Relaxed crystal structures

Sn2WO7 (Pmma), relaxed in r2SCAN+rVV10:
{"group": "Pmma", "cell": {"a": 12.492, "b": 3.32, "c": 6.525}, "sites": [["Sn", "2a", 0, 0, 0], ["Sn", "2d", 0, 0.5, 0.5], ["W", "2e", 0.25, 0, 0.2922], ["O", "2f", 0.25, 0.5, 0.4106], ["O", "4i", 0.1042, 0, 0.4673], ["O", "4i", 0.1551, 0, 0.0841], ["O", "4j", 0.025, 0.5, 0.8096]]}

Sn2WO7 (P-1), relaxed in r2SCAN+rVV10:
{"group": "P-1", "cell": {"a": 9.205, "b": 4.813, "c": 5.544, "alpha": 90.68, "beta": 91.5, "gamma": 106.29}, "sites": [["Sn", "1a", 0, 0, 0], ["Sn", "1g", 0, 0.5, 0.5], ["W", "2i", 0.3114, 0.18, 0.6927], ["Sn", "2i", 0.2971, 0.6704, 0.1915], ["O", "2i", 0.0831, 0.3808, 0.1923], ["O", "2i", 0.0879, 0.2131, 0.6942], ["O", "2i", 0.212, 0.808, 0.5022], ["O", "2i", 0.2132, 0.9377, 0.9845], ["O", "2i", 0.3581, 0.4921, 0.8943], ["O", "2i", 0.3478, 0.3657, 0.4147], ["O", "2i", 0.4862, 0.083, 0.7457]]}

Sn2WO7 (P21/c), relaxed in r2SCAN+rVV10:
{"group": "P2_1/n", "cell": {"a": 17.696, "b": 4.812, "c": 5.538, "beta": 91.7}, "sites": [["Sn", "4e", 0.249, 0.2717, -0.0055], ["W", "4e", 0.4067, 0.2785, 0.6943], ["Sn", "4e", 0.3975, 0.7763, 0.1904], ["O", "4e", 0.2905, 0.605, 0.1934], ["O", "4e", 0.2947, 0.4359, 0.693], ["O", "4e", 0.3571, 0.9613, 0.5035], ["O", "4e", 0.3556, 0.0899, 0.9819], ["O", "4e", 0.4288, 0.5659, 0.8942], ["O", "4e", 0.4242, 0.4458, 0.414], ["O", "4e", 0.4942, 0.0906, 0.7484]]}

Sn2WO7 (P21/c), relaxed in r2SCAN+rVV10:
{"group": "P2_1/n", "cell": {"a": 4.734, "b": 17.728, "c": 5.636, "beta": 90.66}, "sites": [["Sn", "4e", 0.2688, 0.2492, 0.0277], ["W", "4e", 0.2829, 0.4064, 0.7123], ["Sn", "4e", 0.7788, 0.3983, 0.2085], ["O", "4e", 0.5545, 0.2981, 0.2441], ["O", "4e", 0.4804, 0.2987, 0.7436], ["O", "4e", 0.9894, 0.3526, 0.5004], ["O", "4e", 0.0643, 0.3523, -0.0187], ["O", "4e", 0.5499, 0.4323, 0.9272], ["O", "4e", 0.4708, 0.4275, 0.4499], ["O", "4e", 0.0803, 0.4927, 0.7459]]}

Sn2WO7 (P21), relaxed in r2SCAN+rVV10:
{"group": "P2_1", "cell": {"a": 17.765, "b": 4.858, "c": 5.539, "beta": 92.92}, "sites": [["Sn", "2a", 0.001, 0, 0.751], ["Sn", "2a", 0.1486, 0.0041, 0.4488], ["Sn", "2a", 0.1498, 0.5008, 0.9577], ["Sn", "2a", 0.2944, 0.506, 0.6507], ["W", "2a", 0.3056, 0.0113, 0.156], ["W", "2a", 0.5096, -0.0631, 0.2474], ["O", "2a", 0.0441, 0.3207, 0.954], ["O", "2a", 0.0429, 0.1797, 0.4513], ["O", "2a", 0.1048, 0.6807, 0.2505], ["O", "2a", 0.1069, 0.8231, 0.7501], ["O", "2a", 0.1891, 0.3353, 0.6481], ["O", "2a", 0.1933, 0.1686, 0.1486], ["O", "2a", 0.2559, 0.6926, 0.963], ["O", "2a", 0.255, 0.8222, 0.4404], ["O", "2a", 0.3261, 0.2989, 0.3555], ["O", "2a", 0.3212, 0.1751, 0.8754], ["O", "2a", 0.3965, 0.8479, 0.2139], ["O", "2a", 0.4022, 0.6227, 0.7169], ["O", "2a", 0.4742, 0.1715, 0.5328], ["O", "2a", 0.4738, 0.2515, 0.0256]]}

Sn2WO7 (P21), relaxed in r2SCAN+rVV10:
{"group": "P2_1", "cell": {"a": 35.631, "b": 4.89, "c": 5.538, "beta": 93.49}, "sites": [["Sn", "2a", 0.0001, 0.0003, 0.7501], ["Sn", "2a", 0.0743, 0.0007, 0.4571], ["Sn", "2a", 0.0744, 0.5005, 0.958], ["Sn", "2a", 0.1489, 0.0002, 0.1655], ["Sn", "2a", 0.1484, 0.5, 0.6644], ["Sn", "2a", 0.2226, 0.0038, 0.868], ["Sn", "2a", 0.2232, 0.5007, 0.3768], ["Sn", "2a", 0.295, 0.5054, 0.0729], ["W", "2a", 0.3009, 0.0118, 0.5792], ["W", "2a", 0.4031, 0.9366, 0.6767], ["W", "2a", 0.3928, 0.4372, 0.1814], ["W", "2a", 0.5053, 0.0254, 0.7474], ["O", "2a", 0.0221, 0.3161, 0.9576], ["O", "2a", 0.0221, 0.1843, 0.4571], ["O", "2a", 0.0522, 0.6846, 0.2502], ["O", "2a", 0.0523, 0.8165, 0.7503], ["O", "2a", 0.0962, 0.3175, 0.664], ["O", "2a", 0.0966, 0.1841, 0.1646], ["O", "2a", 0.1267, 0.6835, 0.9587], ["O", "2a", 0.1266, 0.8173, 0.4581], ["O", "2a", 0.1707, 0.3194, 0.3708], ["O", "2a", 0.1701, 0.1806, 0.8684], ["O", "2a", 0.2009, 0.6813, 0.668], ["O", "2a", 0.2017, 0.8217, 0.1671], ["O", "2a", 0.2426, 0.3347, 0.0684], ["O", "2a", 0.2448, 0.1689, 0.5691], ["O", "2a", 0.276, 0.6933, 0.3842], ["O", "2a", 0.2756, 0.8218, 0.8621], ["O", "2a", 0.311, 0.2974, 0.7804], ["O", "2a", 0.3086, 0.1762, 0.2995], ["O", "2a", 0.3462, 0.8512, 0.6391], ["O", "2a", 0.3487, 0.62, 0.144], ["O", "2a", 0.3857, 0.1723, 0.9607], ["O", "2a", 0.3858, 0.253, 0.4568], ["O", "2a", 0.4099, 0.6716, 0.8964], ["O", "2a", 0.4104, 0.7533, 0.403], ["O", "2a", 0.4488, 0.3671, 0.213], ["O", "2a", 0.449, 0.0943, 0.7158], ["O", "2a", 0.4885, 0.7924, 0.0339], ["O", "2a", 0.4883, 0.7056, 0.5301]]}

Sn2WO7 (P21), relaxed in r2SCAN+rVV10:
{"group": "P2_1", "cell": {"a": 17.759, "b": 4.804, "c": 5.53, "beta": 91.84}, "sites": [["Sn", "2a", 0.0748, 0.0043, 0.5956], ["Sn", "2a", 0.0751, 0.5, 0.1005], ["Sn", "2a", 0.2225, 0.508, 0.79], ["Sn", "2a", 0.4271, 0.957, 0.4034], ["W", "2a", 0.2313, 0.0099, 0.2931], ["W", "2a", 0.4181, 0.4611, 0.9057], ["O", "2a", 0.0313, 0.6787, 0.3996], ["O", "2a", 0.0315, 0.8239, 0.8974], ["O", "2a", 0.1163, 0.3348, 0.7914], ["O", "2a", 0.1197, 0.169, 0.2916], ["O", "2a", 0.181, 0.6944, 0.1008], ["O", "2a", 0.1807, 0.8212, 0.581], ["O", "2a", 0.2536, 0.2974, 0.4936], ["O", "2a", 0.2492, 0.1776, 0.0129], ["O", "2a", 0.3188, 0.8232, 0.3468], ["O", "2a", 0.3302, 0.6423, 0.8511], ["O", "2a", 0.3986, 0.1685, 0.7048], ["O", "2a", 0.3997, 0.2914, 0.1849], ["O", "2a", 0.4681, 0.7796, 0.0861], ["O", "2a", 0.4671, 0.6366, 0.6096]]}

Sn2WO7 (P1), relaxed in r2SCAN+rVV10:
{"group": "P1", "cell": {"a": 17.774, "b": 4.853, "c": 5.548, "alpha": 89.99, "beta": 92.96, "gamma": 89.99}, "sites": [["Sn", "1a", 0.001, 0, 0.751], ["Sn", "1a", 0.999, 0.4999, 0.249], ["Sn", "1a", 0.1486, 0.0038, 0.4495], ["Sn", "1a", 0.8514, 0.5042, 0.5506], ["Sn", "1a", 0.1497, 0.5008, 0.9584], ["Sn", "1a", 0.8503, 0.001, 0.0416], ["Sn", "1a", 0.2943, 0.5049, 0.6513], ["Sn", "1a", 0.7057, 0.006, 0.3474], ["W", "1a", 0.3053, 0.011, 0.1565], ["W", "1a", 0.6946, 0.5111, 0.8427], ["W", "1a", 0.5056, 0.9805, 0.2969], ["W", "1a", 0.4938, 0.492, 0.7919], ["O", "1a", 0.044, 0.3205, 0.9545], ["O", "1a", 0.956, 0.8205, 0.0455], ["O", "1a", 0.043, 0.1798, 0.4518], ["O", "1a", 0.957, 0.6801, 0.5481], ["O", "1a", 0.1047, 0.6808, 0.2506], ["O", "1a", 0.8953, 0.1811, 0.7494], ["O", "1a", 0.1068, 0.8226, 0.7503], ["O", "1a", 0.8931, 0.3228, 0.2498], ["O", "1a", 0.189, 0.3346, 0.6496], ["O", "1a", 0.8109, 0.8347, 0.3502], ["O", "1a", 0.1931, 0.1686, 0.1495], ["O", "1a", 0.8068, 0.6693, 0.8504], ["O", "1a", 0.2558, 0.6928, 0.9639], ["O", "1a", 0.7443, 0.1939, 0.0363], ["O", "1a", 0.2547, 0.8216, 0.4412], ["O", "1a", 0.7452, 0.3214, 0.5592], ["O", "1a", 0.3255, 0.299, 0.3567], ["O", "1a", 0.6743, 0.798, 0.6416], ["O", "1a", 0.3214, 0.1761, 0.8773], ["O", "1a", 0.6785, 0.6786, 0.1209], ["O", "1a", 0.3966, 0.8516, 0.2178], ["O", "1a", 0.603, 0.3508, 0.7891], ["O", "1a", 0.401, 0.6302, 0.7206], ["O", "1a", 0.5983, 0.1313, 0.2887], ["O", "1a", 0.4733, 0.1916, 0.5347], ["O", "1a", 0.5265, 0.6816, 0.4751], ["O", "1a", 0.4735, 0.2598, 0.0281], ["O", "1a", 0.5258, 0.7705, 0.9818]]}
